Relaxed structures from a DFT study of an O vacancy in amorphous In-Zn oxide (In:Zn = 1:1)

They can include metastable forms and reference structures, such as a clean host or a free molecule. Learned potentials proposed many of the starting structures, and made any amorphous part.

A periodic cell (In36O89Zn36, charge +2), relaxed in HSE06:
161
Lattice="12.7562 0 0 0 12.7562 0 0 0 12.7562" pbc="T T T"
In 8.149 6.002 0.044
O 0.407 6.94 0.175
In 4.662 7.749 0.212
In 8.978 0.836 0.329
O 10.917 12.328 0.326
O 6.854 1.645 0.591
O 2.164 3.817 0.638
O 10.132 5.808 0.62
O 6.841 7.492 0.715
O 3.899 11.17 0.715
In 5.48 0.007 0.937
O 3.494 1.09 0.889
Zn 4.136 4.406 0.961
In 2.067 12.287 1.134
O 10.365 2.127 1.245
In 11.024 4.069 1.17
O 3.693 6.2 1.23
In 11.086 10.371 1.18
O 6.617 10.962 1.25
O 9.112 9.652 1.284
O 0.54 10.522 1.391
Zn 11.796 0.764 1.569
O 7.59 4.726 1.6
O 0.846 1.272 1.934
Zn 6.738 3.058 1.915
O 11.399 8.19 1.979
O 4.869 8.372 2.24
O 8.666 0.245 2.252
In 0.189 6.845 2.291
Zn 5.041 10.279 2.27
O 12.681 4.694 2.416
In 1.58 3.425 2.548
O 4.858 3.405 2.494
Zn 3.934 1.725 2.72
In 8.247 11.049 2.674
In 6.739 7.457 2.837
O 1.788 7.984 2.933
O 5.128 0.277 3.1
In 3.567 6.995 3.171
In 1.22 9.902 3.235
O 10.267 3.794 3.287
Zn 8.605 4.856 3.257
O 8.68 6.802 3.342
In 9.776 8.571 3.279
O 10.416 10.595 3.253
O 2.127 11.793 3.318
In 9.71 1.682 3.392
O 11.479 0.441 3.583
O 7.616 2.42 3.611
O 7.633 9.237 3.576
O 5.383 6.136 3.949
Zn 6.76 0.652 4.037
O 2.486 2.088 3.995
O 2.575 4.882 4.012
In 0.769 0.752 4.061
Zn 4.585 4.346 4.139
O 4.904 10.33 4.19
Zn 3.873 11.884 4.363
In 11.778 4.536 4.468
O 12.694 6.427 4.514
O 7.686 11.819 4.628
Zn 11.311 11.463 4.71
O 12.745 9.662 4.853
O 0.135 2.775 5.002
O 8.443 4.888 5.306
In 6.627 9.94 5.328
Zn 1.775 6.342 5.413
Zn 8.687 6.831 5.397
O 3.346 7.494 5.475
O 10.072 8.269 5.466
O 9.54 1.607 5.57
In 7.848 2.957 5.627
Zn 11.987 7.936 5.62
In 2.189 3.332 5.766
Zn 5.213 6.892 5.763
O 6.951 7.792 5.785
O 0.48 12.372 5.812
O 4.487 3.432 5.939
O 6.738 1.213 6.091
O 3.667 12.715 6.091
Zn 4.807 1.476 6.294
Zn 11.319 2.241 6.258
Zn 0.963 10.438 6.293
In 8.603 12.489 6.442
O 11.07 4.248 6.459
O 10.499 11.431 6.489
O 1.66 5.035 6.853
Zn 3.659 8.772 6.934
O 8.041 10.447 6.919
Zn 1.931 0.272 6.965
Zn 9.775 9.554 6.989
O 5.323 9.856 7.081
O 2.638 10.413 7.198
O 12.514 7.135 7.319
Zn 9.399 4.587 7.448
Zn 12.459 5.233 7.396
O 2.051 2.177 7.529
Zn 7.262 7.016 7.546
O 7.34 3.593 7.592
In 5.386 4.29 7.704
O 5.445 6.317 7.685
O 11.474 1.3 7.897
O 9.014 6.38 7.882
O 0.004 10.022 7.983
In 4.4 11.582 7.961
In 11.887 11.93 8.015
O 4.878 0.949 8.259
Zn 6.779 1.649 8.325
Zn 6.946 9.932 8.361
O 8.328 0.439 8.475
O 1.019 12.674 8.706
Zn 2 4.727 8.786
O 3.471 8.261 8.949
Zn 3.538 2.057 9.038
O 3.838 4.009 9.002
O 0.105 4.078 8.977
In 12.045 8.219 8.973
O 10.114 9.012 8.959
Zn 1.889 9.95 8.96
In 0.449 1.978 9.092
O 7.233 8.182 9.145
O 9.772 3.534 9.291
O 5.954 11.167 9.41
In 10.05 1.318 9.54
In 5.34 7.846 9.719
In 9.092 7.189 9.829
O 3.228 11.202 9.834
O 6.448 2.727 9.925
Zn 7.929 3.874 9.931
O 10.926 11.959 9.885
O 0.902 8.742 10.219
O 11.186 6.59 10.298
In 11.345 4.419 10.378
In 7.381 12.316 10.378
Zn 2.008 12.581 10.408
O 2.28 1.765 10.494
O 2.072 5.431 10.646
Zn 10.151 10.289 10.556
O 11.821 1.725 10.653
In 2.481 7.427 10.654
Zn 4.076 4.741 10.812
O 8.044 5.534 10.791
O 8.655 1.072 11.117
O 4.552 6.585 11.122
O 8.416 10.768 11.239
In 4.546 10.848 11.396
Zn 11.977 12.671 11.444
O 5.667 9.113 11.569
O 5.616 12.732 11.572
Zn 5.981 2.122 11.652
O 9.082 7.885 11.804
O 1.067 11.878 11.948
O 11.553 9.5 11.999
O 4.564 3.426 12.082
O 2.885 8.85 12.128
O 12.152 4.168 12.193
In 0.934 9.659 12.203
Zn 2.855 2.34 12.265
Zn 1.068 5.133 12.375
In 11.115 7.409 12.441
In 7.656 9.359 12.569

A periodic cell (In36O89Zn36), relaxed in r2SCAN:
161
Lattice="12.7562 0 0 0 12.7562 0 0 0 12.7562" pbc="T T T"
In 8.391 5.955 0.111
O 0.47 7.141 0.173
In 4.646 7.639 0.303
O 10.88 12.325 0.342
In 8.968 0.849 0.366
O 2.097 3.857 0.5
O 6.865 1.591 0.697
O 3.905 11.138 0.748
Zn 4.089 4.482 0.831
O 6.91 7.284 0.768
O 3.488 1.111 0.851
In 5.465 12.707 0.956
O 10.303 6.187 1.056
In 11.105 10.343 1.143
In 2.03 12.302 1.104
O 0.584 10.521 1.243
O 10.374 2.165 1.252
In 10.889 4.176 1.25
O 9.184 9.47 1.343
O 6.665 10.89 1.27
O 3.573 6.187 1.365
Zn 11.777 0.783 1.569
O 8.07 4.477 1.572
O 0.811 1.311 1.923
Zn 6.781 3.097 1.939
O 8.664 0.239 2.305
In 0.251 6.83 2.309
O 4.95 8.34 2.269
Zn 5.015 10.254 2.267
In 1.596 3.394 2.442
O 4.891 3.459 2.396
O 12.705 4.708 2.389
O 11.767 8.499 2.412
Zn 3.977 1.767 2.674
In 8.285 11.002 2.694
In 6.806 7.41 2.889
O 1.847 8.048 2.881
O 5.081 0.255 3.098
In 0.928 9.845 3.181
In 3.588 7.042 3.289
O 10.39 10.638 3.261
O 2.01 11.752 3.317
O 10.346 3.767 3.383
Zn 8.682 4.813 3.431
In 9.862 8.531 3.359
In 9.703 1.685 3.451
O 8.726 6.75 3.53
O 11.474 0.436 3.601
O 7.676 9.177 3.644
O 7.596 2.438 3.655
O 2.493 2.07 3.913
O 5.442 6.078 3.906
Zn 6.742 0.602 3.999
O 2.562 4.867 4.027
In 0.778 0.732 4.068
Zn 4.559 4.303 4.101
O 4.877 10.331 4.172
Zn 3.778 11.844 4.355
In 11.926 4.538 4.475
O 0.029 6.458 4.541
O 7.672 11.756 4.603
Zn 11.27 11.487 4.744
O 0.16 2.705 5.026
O 12.697 9.722 4.974
In 6.604 9.918 5.332
O 8.491 4.817 5.457
Zn 1.817 6.346 5.524
O 3.426 7.458 5.515
O 10.095 8.283 5.549
O 9.509 1.617 5.634
Zn 8.683 6.847 5.603
Zn 12.019 7.949 5.639
In 7.72 2.89 5.712
In 2.206 3.311 5.739
O 4.401 3.259 5.811
Zn 5.273 6.627 5.799
O 0.458 12.369 5.88
O 6.691 1.044 6.005
O 6.891 7.733 5.964
O 3.599 12.659 6.119
Zn 4.808 1.407 6.309
Zn 11.312 2.266 6.265
Zn 1.062 10.442 6.314
O 11.213 4.286 6.437
O 10.43 11.477 6.5
In 8.487 12.489 6.467
O 1.694 4.999 6.91
Zn 1.898 0.312 7.01
Zn 9.767 9.595 7.025
O 5.315 9.938 7.035
O 8.014 10.438 6.959
Zn 3.778 8.684 7.051
Zn 9.489 4.566 7.287
O 12.644 7.164 7.301
O 2.645 10.27 7.343
In 5.229 4.658 7.429
O 1.986 2.19 7.546
Zn 12.518 5.263 7.495
O 6.984 3.445 7.562
Zn 7.082 6.751 7.691
O 9 6.347 7.784
O 11.456 1.33 7.913
O 12.731 10.096 7.993
In 4.361 11.567 8.014
In 11.856 11.992 7.98
O 4.841 0.926 8.31
Zn 6.85 9.846 8.338
O 8.171 0.444 8.52
Zn 6.642 1.753 8.529
O 1.016 12.659 8.774
Zn 3.515 2.161 8.939
O 3.864 4.077 8.926
Zn 1.998 4.73 8.887
O 3.981 7.966 8.903
O 10.2 9.057 8.945
O 9.618 3.466 8.979
In 12.169 8.256 8.964
In 0.391 2.028 9.137
O 12.745 4.094 9.053
O 7.369 8.18 9.096
Zn 1.679 10.309 9.068
O 6.373 5.609 9.289
In 9.922 1.34 9.5
O 5.896 11.031 9.499
Zn 7.825 4.165 9.698
In 9.213 7.22 9.701
O 3.2 11.272 9.91
O 10.915 12.031 9.899
O 6.443 2.877 10.126
In 5.691 7.539 10.057
O 11.27 6.653 10.158
O 1.051 8.799 10.197
O 2.262 1.908 10.437
In 11.046 4.336 10.369
In 7.371 12.209 10.401
Zn 4.995 4.516 10.518
O 1.741 5.679 10.515
In 2.712 7.435 10.463
Zn 2.066 12.723 10.496
Zn 10.216 10.316 10.552
O 11.646 1.899 10.68
O 8.964 5.144 10.989
O 8.596 1.02 11.145
O 4.531 6.381 11.33
O 8.483 10.71 11.297
In 4.534 10.708 11.42
Zn 11.951 0.037 11.46
O 5.627 12.671 11.602
O 9.043 7.773 11.728
O 5.77 9.005 11.697
Zn 6.081 2.05 11.758
O 11.544 9.393 11.979
O 1.007 12.191 11.977
O 4.65 3.424 12.091
O 3.046 8.844 12.054
Zn 2.932 2.394 12.194
O 11.912 4.594 12.212
Zn 1.026 5.178 12.226
In 11.179 7.246 12.231
In 0.97 9.242 12.331
In 7.711 9.278 12.622

A periodic cell (In36O89Zn36), relaxed in HSE06:
161
Lattice="12.7562 0 0 0 12.7562 0 0 0 12.7562" pbc="T T T"
In 8.38 5.95 0.115
O 0.433 7.112 0.197
In 4.642 7.649 0.291
In 8.97 0.854 0.376
O 10.882 12.313 0.359
O 2.102 3.858 0.523
O 6.87 1.592 0.698
O 3.92 11.147 0.721
O 3.49 1.101 0.847
Zn 4.09 4.478 0.842
O 6.922 7.308 0.754
O 10.296 6.132 1.018
In 5.471 12.713 0.95
In 2.041 12.296 1.096
O 10.368 2.17 1.25
In 10.934 4.157 1.235
In 11.107 10.335 1.151
O 0.588 10.485 1.236
O 9.178 9.496 1.343
O 6.68 10.916 1.275
O 3.611 6.199 1.373
Zn 11.767 0.779 1.586
O 7.988 4.525 1.589
O 0.806 1.309 1.93
Zn 6.769 3.092 1.951
O 4.96 8.36 2.243
O 8.686 0.241 2.306
In 0.232 6.825 2.332
Zn 5.043 10.269 2.264
In 1.59 3.389 2.45
O 4.875 3.451 2.407
O 12.709 4.704 2.392
O 11.735 8.472 2.409
Zn 3.973 1.755 2.671
In 8.293 11.011 2.697
In 6.808 7.422 2.863
O 1.831 8.033 2.889
O 5.093 0.253 3.087
In 0.941 9.841 3.174
In 3.606 7.087 3.269
O 10.399 10.637 3.265
O 2.011 11.742 3.292
O 10.349 3.771 3.364
Zn 8.692 4.831 3.413
In 9.852 8.549 3.372
In 9.699 1.695 3.452
O 8.719 6.771 3.514
O 11.47 0.454 3.613
O 7.668 9.184 3.64
O 7.605 2.434 3.66
O 2.481 2.068 3.904
O 5.438 6.106 3.882
Zn 6.748 0.598 4.004
O 2.543 4.851 4.032
In 0.78 0.732 4.053
Zn 4.537 4.324 4.095
O 4.892 10.338 4.171
Zn 3.781 11.842 4.359
In 11.92 4.518 4.474
O 0.013 6.432 4.542
O 7.687 11.755 4.606
Zn 11.268 11.502 4.752
O 0.163 2.707 5.018
O 12.728 9.7 4.96
In 6.608 9.923 5.332
O 8.501 4.817 5.452
Zn 1.842 6.312 5.483
O 3.426 7.468 5.493
O 10.094 8.282 5.545
O 9.506 1.618 5.628
Zn 8.665 6.854 5.583
Zn 12.02 7.935 5.639
In 7.73 2.891 5.706
In 2.201 3.303 5.738
O 4.38 3.253 5.803
Zn 5.277 6.63 5.778
O 0.47 12.369 5.848
O 6.701 1.047 6.002
O 6.892 7.739 5.984
O 3.599 12.655 6.124
Zn 4.813 1.406 6.31
Zn 11.313 2.253 6.27
Zn 1.043 10.449 6.328
O 11.215 4.273 6.43
O 10.434 11.487 6.516
In 8.487 12.492 6.472
O 1.692 4.995 6.899
Zn 1.887 0.312 7.005
Zn 3.774 8.695 7.047
Zn 9.763 9.598 7.025
O 5.312 9.954 7.029
O 8.012 10.448 6.955
Zn 9.5 4.579 7.287
O 12.608 7.161 7.319
In 5.229 4.654 7.415
O 2.642 10.279 7.351
O 1.969 2.188 7.54
O 6.977 3.442 7.538
Zn 12.526 5.254 7.482
Zn 7.097 6.751 7.707
O 9.004 6.343 7.82
O 11.456 1.318 7.92
O 12.726 10.1 8.006
In 4.362 11.571 8.016
In 11.846 11.986 8.011
O 4.837 0.925 8.306
Zn 6.844 9.845 8.331
O 8.184 0.451 8.526
Zn 6.644 1.76 8.524
O 1.006 12.661 8.773
Zn 3.503 2.161 8.929
O 3.872 4.073 8.911
Zn 2.004 4.727 8.883
O 3.98 7.97 8.909
O 9.63 3.474 8.999
In 12.168 8.252 8.973
O 10.208 9.046 8.952
In 0.384 2.028 9.14
O 12.745 4.091 9.056
O 7.364 8.185 9.114
Zn 1.687 10.295 9.075
O 6.366 5.616 9.292
In 9.926 1.348 9.509
O 5.906 11.055 9.488
Zn 7.829 4.18 9.709
In 9.211 7.229 9.716
O 3.209 11.274 9.921
O 10.911 12.021 9.91
O 6.469 2.873 10.13
In 5.686 7.542 10.053
O 11.264 6.659 10.186
O 1.044 8.788 10.205
O 2.259 1.907 10.431
In 11.049 4.358 10.363
In 7.386 12.209 10.402
Zn 4.993 4.52 10.508
O 1.76 5.684 10.513
In 2.718 7.437 10.46
Zn 2.054 12.72 10.497
Zn 10.207 10.309 10.554
O 11.65 1.881 10.667
O 8.959 5.159 11.002
O 8.622 0.989 11.158
O 4.542 6.397 11.328
O 8.464 10.688 11.279
In 4.564 10.737 11.408
Zn 11.944 0.037 11.472
O 5.654 12.669 11.604
O 9.041 7.777 11.736
O 5.758 9.02 11.694
Zn 6.077 2.061 11.762
O 11.548 9.378 12.002
O 1.01 12.242 12.003
O 4.645 3.429 12.082
O 3.017 8.802 12.071
Zn 2.926 2.399 12.197
O 11.932 4.524 12.195
Zn 1.024 5.166 12.214
In 11.152 7.258 12.245
In 0.959 9.174 12.355
In 7.711 9.28 12.623

A periodic cell (In36O89Zn36), relaxed in r2SCAN:
161
Lattice="12.7562 0 0 0 12.7562 0 0 0 12.7562" pbc="T T T"
In 8.308 5.936 0.004
O 0.481 7.151 0.19
In 8.965 0.919 0.328
In 4.697 7.618 0.272
O 10.898 12.324 0.316
O 2.11 3.831 0.555
O 6.853 1.618 0.676
O 6.932 7.391 0.725
O 3.921 11.106 0.702
O 3.465 1.06 0.851
Zn 4.077 4.422 0.874
In 5.46 12.701 0.941
In 10.801 4.186 1.046
O 10.273 6.221 1.074
In 11.145 10.335 1.081
In 2.03 12.25 1.104
O 10.402 2.154 1.24
O 0.638 10.472 1.193
O 6.666 10.899 1.218
O 3.574 6.173 1.282
O 9.226 9.514 1.285
Zn 11.778 0.765 1.573
O 7.625 4.799 1.702
O 0.81 1.297 1.949
Zn 6.73 3.125 1.909
O 8.682 0.246 2.242
Zn 5.049 10.213 2.225
In 0.143 6.788 2.312
O 4.942 8.295 2.262
O 4.823 3.4 2.419
O 12.616 4.682 2.399
O 11.782 8.538 2.412
In 1.503 3.387 2.471
In 8.3 11.023 2.631
Zn 3.899 1.722 2.675
In 6.832 7.342 2.849
O 1.776 7.965 2.94
O 5.045 0.235 3.078
In 3.549 7 3.225
In 0.891 9.8 3.165
O 10.402 10.658 3.225
O 10.227 3.782 3.299
In 9.851 8.57 3.33
O 1.979 11.724 3.322
In 9.687 1.693 3.41
Zn 8.601 4.855 3.386
O 8.772 6.791 3.545
O 7.658 9.199 3.535
O 11.458 0.442 3.61
O 7.565 2.397 3.588
O 5.386 6.059 3.901
Zn 6.709 0.597 3.961
O 2.46 2.073 3.962
O 2.527 4.881 4.016
In 0.753 0.72 4.083
Zn 4.518 4.292 4.077
O 4.861 10.328 4.121
Zn 3.764 11.831 4.35
In 11.764 4.535 4.455
O 12.688 6.433 4.555
O 7.683 11.775 4.556
Zn 11.234 11.484 4.734
O 0.101 2.748 5.025
O 12.689 9.722 4.982
In 6.609 9.95 5.252
O 8.384 4.834 5.394
Zn 1.746 6.361 5.483
O 10.078 8.337 5.542
O 9.484 1.618 5.604
In 7.706 2.893 5.629
Zn 8.742 6.835 5.584
O 3.387 7.449 5.55
In 2.155 3.348 5.728
Zn 5.227 6.771 5.712
Zn 11.983 7.956 5.65
O 6.874 7.797 5.776
O 4.41 3.361 5.854
O 0.459 12.372 5.906
O 6.662 1.068 5.956
O 3.617 12.689 6.12
Zn 4.81 1.459 6.329
Zn 11.259 2.29 6.264
Zn 1.048 10.424 6.328
In 8.461 12.517 6.442
O 11.061 4.294 6.46
O 10.415 11.503 6.497
O 1.662 5.025 6.903
O 7.987 10.474 6.931
Zn 1.907 0.326 6.999
Zn 9.739 9.625 7.019
O 5.284 10.004 6.954
Zn 3.798 8.699 7.084
O 12.593 7.142 7.306
Zn 9.303 4.507 7.404
In 5.31 4.664 7.37
O 2.634 10.263 7.36
O 2.028 2.21 7.528
O 7.062 3.482 7.526
Zn 12.439 5.232 7.473
Zn 6.982 6.81 7.478
O 8.873 6.351 7.685
O 11.446 1.355 7.912
O 12.707 10.094 8.022
In 4.351 11.612 7.996
In 11.856 12.006 7.961
O 4.888 1 8.323
Zn 6.771 9.868 8.269
O 8.162 0.497 8.503
Zn 6.693 1.872 8.572
O 1.02 12.678 8.763
Zn 3.536 2.221 8.932
O 3.957 4.149 8.912
Zn 2.012 4.765 8.854
O 4.186 7.882 8.871
O 7.282 8.158 8.876
O 10.172 9.037 8.924
O 0.037 4.085 9.034
In 12.133 8.216 8.98
In 0.419 2.027 9.108
O 9.608 3.528 9.141
Zn 1.652 10.306 9.076
In 9.935 1.352 9.499
O 5.872 11.054 9.467
In 9.101 7.229 9.625
O 3.191 11.271 9.897
O 10.918 12.05 9.89
O 11.138 6.548 10.113
O 6.448 3.023 10.177
In 5.902 7.413 10.158
O 1.084 8.727 10.151
O 2.281 1.933 10.413
Zn 8.093 4.003 10.381
In 2.827 7.436 10.357
In 7.379 12.196 10.357
In 11.19 4.223 10.484
O 1.828 5.693 10.5
Zn 10.246 10.302 10.53
Zn 2.087 12.739 10.485
Zn 4.936 4.445 10.614
O 7.44 5.9 10.552
O 11.679 1.922 10.673
O 8.569 1.031 11.107
O 8.478 10.667 11.208
O 4.58 6.3 11.278
In 4.548 10.681 11.385
Zn 11.966 0.045 11.453
O 5.803 8.989 11.638
O 5.639 12.687 11.572
Zn 6.011 1.989 11.724
O 9.11 7.746 11.688
O 9.387 4.278 11.882
O 11.586 9.36 11.917
O 3.096 8.8 11.997
O 1.022 12.277 11.977
O 4.592 3.326 12.13
Zn 2.853 2.346 12.229
O 12.118 4.694 12.243
In 11.177 7.179 12.197
Zn 1.197 5.259 12.271
In 1.006 9.149 12.301
In 7.751 9.267 12.594

A periodic cell (In36O89Zn36), relaxed in HSE06:
161
Lattice="12.7562 0 0 0 12.7562 0 0 0 12.7562" pbc="T T T"
In 8.306 5.933 0.002
O 0.439 7.121 0.198
In 8.961 0.923 0.341
In 4.692 7.621 0.266
O 10.901 12.315 0.333
O 2.118 3.83 0.572
O 6.857 1.611 0.683
O 6.936 7.393 0.723
O 3.933 11.112 0.68
O 3.462 1.047 0.849
Zn 4.076 4.412 0.883
In 5.463 12.704 0.939
In 10.803 4.179 1.026
O 10.276 6.199 1.044
In 11.146 10.333 1.091
In 2.037 12.238 1.096
O 10.386 2.162 1.239
O 0.642 10.44 1.186
O 6.681 10.92 1.23
O 3.611 6.177 1.29
O 9.223 9.533 1.29
Zn 11.761 0.774 1.587
O 7.656 4.781 1.684
Zn 6.738 3.123 1.922
O 0.801 1.297 1.953
O 8.699 0.249 2.25
O 4.944 8.312 2.243
Zn 5.069 10.226 2.226
In 0.132 6.782 2.321
O 4.83 3.398 2.426
O 12.619 4.683 2.398
O 11.763 8.52 2.417
In 1.482 3.375 2.463
In 8.311 11.032 2.639
Zn 3.902 1.721 2.666
In 6.829 7.37 2.835
O 1.771 7.952 2.926
O 5.057 0.24 3.068
In 3.56 7.028 3.206
In 0.895 9.787 3.155
O 10.412 10.656 3.23
O 10.241 3.781 3.302
In 9.846 8.583 3.341
O 1.977 11.713 3.296
In 9.683 1.705 3.415
Zn 8.623 4.869 3.377
O 8.754 6.81 3.529
O 7.659 9.21 3.54
O 11.455 0.462 3.621
O 7.578 2.403 3.602
O 2.448 2.082 3.941
O 5.384 6.083 3.879
Zn 6.718 0.598 3.965
O 2.52 4.879 4.02
In 0.758 0.718 4.064
Zn 4.498 4.311 4.066
O 4.879 10.341 4.122
Zn 3.767 11.832 4.35
In 11.778 4.519 4.45
O 12.686 6.414 4.554
O 7.695 11.776 4.561
Zn 11.231 11.506 4.739
O 0.11 2.746 5.016
O 12.724 9.697 4.972
In 6.612 9.959 5.255
O 8.407 4.83 5.401
Zn 1.774 6.332 5.453
O 3.392 7.46 5.537
O 10.081 8.334 5.534
O 9.481 1.618 5.604
In 7.717 2.895 5.636
Zn 8.723 6.847 5.571
Zn 11.989 7.941 5.649
In 2.15 3.342 5.722
Zn 5.232 6.779 5.692
O 4.388 3.358 5.844
O 6.873 7.808 5.796
O 0.47 12.374 5.874
O 6.672 1.07 5.954
O 3.614 12.686 6.124
Zn 4.817 1.454 6.331
Zn 11.265 2.277 6.263
Zn 1.033 10.436 6.34
O 11.088 4.284 6.448
In 8.46 12.521 6.447
O 10.419 11.512 6.51
O 1.667 5.019 6.896
O 7.987 10.485 6.928
Zn 1.896 0.331 6.992
Zn 9.736 9.628 7.014
O 5.281 10.02 6.953
Zn 3.795 8.708 7.089
O 12.564 7.141 7.325
Zn 9.347 4.537 7.388
In 5.286 4.653 7.354
O 2.633 10.272 7.369
O 2.01 2.213 7.52
O 7.016 3.468 7.503
Zn 12.458 5.226 7.467
Zn 6.988 6.812 7.493
O 8.875 6.359 7.706
O 11.444 1.342 7.915
O 12.703 10.099 8.033
In 4.349 11.613 7.999
In 11.847 12 7.987
O 4.876 0.992 8.321
Zn 6.766 9.872 8.263
O 8.167 0.5 8.512
Zn 6.685 1.873 8.574
O 1.008 12.684 8.759
Zn 3.52 2.216 8.924
O 3.962 4.14 8.908
Zn 2.015 4.756 8.856
O 4.181 7.889 8.887
O 7.274 8.164 8.89
O 10.178 9.029 8.93
O 0.035 4.08 9.04
In 12.129 8.213 8.989
In 0.409 2.026 9.108
O 9.617 3.53 9.13
Zn 1.66 10.289 9.081
In 9.932 1.355 9.501
O 5.878 11.072 9.463
In 9.094 7.237 9.635
O 3.196 11.272 9.909
O 10.912 12.042 9.897
O 11.128 6.56 10.145
O 6.466 3.02 10.186
In 5.899 7.436 10.171
O 1.074 8.717 10.161
O 2.271 1.927 10.407
Zn 8.097 4.03 10.357
In 2.831 7.435 10.363
In 7.388 12.194 10.364
In 11.184 4.222 10.482
O 1.845 5.697 10.5
O 7.435 5.92 10.547
Zn 10.229 10.301 10.528
Zn 2.068 12.733 10.484
Zn 4.937 4.445 10.613
O 11.669 1.911 10.653
O 8.594 0.997 11.122
O 8.456 10.648 11.199
O 4.594 6.31 11.275
In 4.57 10.708 11.378
Zn 11.954 0.047 11.463
O 5.659 12.682 11.579
Zn 6.014 1.999 11.735
O 9.092 7.754 11.693
O 5.79 9.004 11.652
O 9.389 4.301 11.861
O 11.584 9.354 11.941
O 3.07 8.762 12.014
O 1.021 12.315 11.998
O 4.585 3.324 12.123
Zn 2.847 2.345 12.23
O 12.137 4.584 12.238
In 11.144 7.211 12.204
Zn 1.177 5.236 12.254
In 0.996 9.095 12.319
In 7.749 9.271 12.605

A periodic cell (In36O89Zn36), relaxed in r2SCAN:
161
Lattice="12.7562 0 0 0 12.7562 0 0 0 12.7562" pbc="T T T"
O 0.497 7.141 0.165
In 8.967 0.938 0.322
In 4.7 7.681 0.306
O 10.918 12.332 0.316
O 6.838 1.651 0.639
O 2.111 3.828 0.593
O 6.942 7.417 0.729
O 3.931 11.111 0.716
O 3.471 1.063 0.869
Zn 4.075 4.426 0.933
In 5.472 12.72 0.931
In 10.801 4.191 1.037
O 10.287 6.229 1.063
In 11.152 10.351 1.078
In 2.045 12.241 1.113
O 10.416 2.157 1.238
O 0.643 10.477 1.199
O 6.674 10.915 1.217
O 3.585 6.195 1.293
O 9.236 9.529 1.278
Zn 11.795 0.771 1.57
O 7.612 4.82 1.691
Zn 6.74 3.134 1.9
O 0.823 1.301 1.961
O 8.68 0.252 2.226
Zn 5.067 10.24 2.241
In 0.143 6.786 2.3
O 4.953 8.318 2.293
O 4.833 3.394 2.437
O 12.61 4.685 2.396
O 11.792 8.542 2.398
In 1.493 3.386 2.507
In 8.309 11.029 2.627
Zn 3.902 1.718 2.694
In 6.844 7.346 2.853
O 1.775 7.956 2.951
O 5.053 0.231 3.074
In 3.561 7.01 3.238
In 0.89 9.795 3.167
O 10.413 10.662 3.224
O 10.218 3.786 3.29
In 9.859 8.578 3.321
O 1.98 11.719 3.328
In 9.695 1.691 3.397
Zn 8.594 4.865 3.367
O 8.792 6.8 3.53
O 7.668 9.206 3.533
O 11.466 0.44 3.609
O 7.567 2.383 3.566
O 5.393 6.055 3.898
Zn 6.71 0.591 3.962
O 2.468 2.06 3.985
O 2.531 4.865 4.021
In 0.757 0.715 4.091
Zn 4.535 4.29 4.099
O 4.871 10.338 4.136
Zn 3.76 11.83 4.349
In 11.745 4.54 4.456
O 12.678 6.433 4.545
O 7.694 11.779 4.553
Zn 11.242 11.483 4.734
O 0.1 2.761 5.016
O 12.697 9.722 4.989
In 6.617 9.942 5.255
O 8.339 4.849 5.351
Zn 1.74 6.359 5.456
O 10.08 8.339 5.533
O 9.491 1.613 5.585
In 7.716 2.895 5.596
Zn 8.754 6.824 5.574
O 3.398 7.423 5.551
Zn 11.983 7.956 5.643
In 2.166 3.351 5.733
Zn 5.242 6.74 5.718
O 6.879 7.788 5.76
O 4.432 3.371 5.876
O 0.469 12.369 5.916
O 6.669 1.077 5.958
O 3.61 12.685 6.114
Zn 4.808 1.456 6.317
Zn 11.255 2.293 6.257
Zn 1.062 10.423 6.332
In 8.481 12.511 6.431
O 11.011 4.289 6.455
O 10.434 11.497 6.499
O 1.605 5.031 6.872
O 7.992 10.467 6.919
Zn 1.914 0.344 7.004
Zn 9.741 9.623 7.009
O 5.294 9.979 6.965
Zn 3.817 8.667 7.094
O 12.57 7.141 7.304
Zn 9.238 4.479 7.438
In 5.372 4.645 7.427
O 2.647 10.231 7.358
O 2.03 2.229 7.539
O 7.147 3.48 7.517
Zn 12.379 5.234 7.46
Zn 6.993 6.826 7.473
O 8.883 6.349 7.672
O 11.465 1.368 7.907
O 12.729 10.098 8.043
In 4.352 11.597 7.982
In 11.877 12.015 7.958
O 4.892 0.975 8.296
Zn 6.79 9.883 8.281
O 8.209 0.459 8.482
Zn 6.735 1.822 8.519
Zn 1.971 4.751 8.784
O 1.032 12.7 8.762
Zn 3.569 2.192 8.944
O 3.921 4.128 8.866
O 4.188 7.816 8.87
O 7.288 8.164 8.877
O 10.164 9.046 8.917
O 0.042 4.125 9.049
In 12.113 8.226 8.967
In 0.429 2.047 9.114
Zn 1.672 10.268 9.078
O 9.61 3.523 9.164
In 9.949 1.35 9.491
O 5.877 11.073 9.457
In 9.108 7.224 9.622
O 3.185 11.251 9.892
O 10.95 12.05 9.886
O 6.529 2.866 10.117
O 11.152 6.557 10.117
O 1.085 8.657 10.143
In 5.934 7.39 10.17
O 2.297 1.936 10.424
Zn 8.037 3.979 10.401
In 2.834 7.452 10.382
In 7.366 12.229 10.363
In 11.163 4.218 10.493
O 7.499 5.916 10.548
Zn 10.231 10.325 10.512
Zn 2.092 12.735 10.477
O 2.156 5.496 10.581
O 11.696 1.929 10.67
Zn 4.173 4.616 10.73
O 8.632 0.985 11.105
O 8.466 10.675 11.189
O 4.585 6.412 11.344
In 4.561 10.705 11.385
Zn 11.979 0.05 11.451
O 5.805 9.007 11.634
O 5.616 12.688 11.572
Zn 5.967 2.076 11.705
O 9.124 7.771 11.687
O 9.379 4.27 11.897
O 11.604 9.374 11.911
O 3.08 8.836 12.005
O 1.04 12.283 11.983
O 4.531 3.378 12.111
O 12.133 4.681 12.23
In 11.176 7.205 12.194
Zn 2.82 2.322 12.268
Zn 1.197 5.245 12.291
In 1.003 9.162 12.303
In 7.756 9.285 12.588
In 8.308 5.951 12.748
